Relaxed crystal structures

Rh2CoGe (I4/mmm), relaxed in r2SCAN:
{"group": "I4/mmm", "cell": {"a": 4.152, "c": 6.118}, "sites": [["Rh", "4d", 0, 0.5, 0.25], ["Co", "2b", 0, 0, 0.5], ["Ge", "2a", 0, 0, 0]]}

Ni2CoGe (I4/mmm), relaxed in r2SCAN:
{"group": "I4/mmm", "cell": {"a": 3.583, "c": 7.026}, "sites": [["Ni", "4d", 0, 0.5, 0.25], ["Co", "2b", 0, 0, 0.5], ["Ge", "2a", 0, 0, 0]]}

Ir2CoGe (I4/mmm), relaxed in r2SCAN:
{"group": "I4/mmm", "cell": {"a": 4.009, "c": 6.674}, "sites": [["Ir", "4d", 0, 0.5, 0.25], ["Co", "2b", 0, 0, 0.5], ["Ge", "2a", 0, 0, 0]]}

Rh2CoGe (I4/mmm), relaxed in PBEsol:
{"group": "I4/mmm", "cell": {"a": 3.885, "c": 6.801}, "sites": [["Rh", "4d", 0, 0.5, 0.25], ["Co", "2b", 0, 0, 0.5], ["Ge", "2a", 0, 0, 0]]}

ZrCo4Ge2 (P42/mnm), relaxed in r2SCAN:
{"group": "P4_2/mnm", "cell": {"a": 6.967, "c": 3.867}, "sites": [["Zr", "2b", 0, 0, 0.5], ["Co", "8i", 0.0953, 0.3557, 0], ["Ge", "4g", 0.212, 0.788, 0]]}
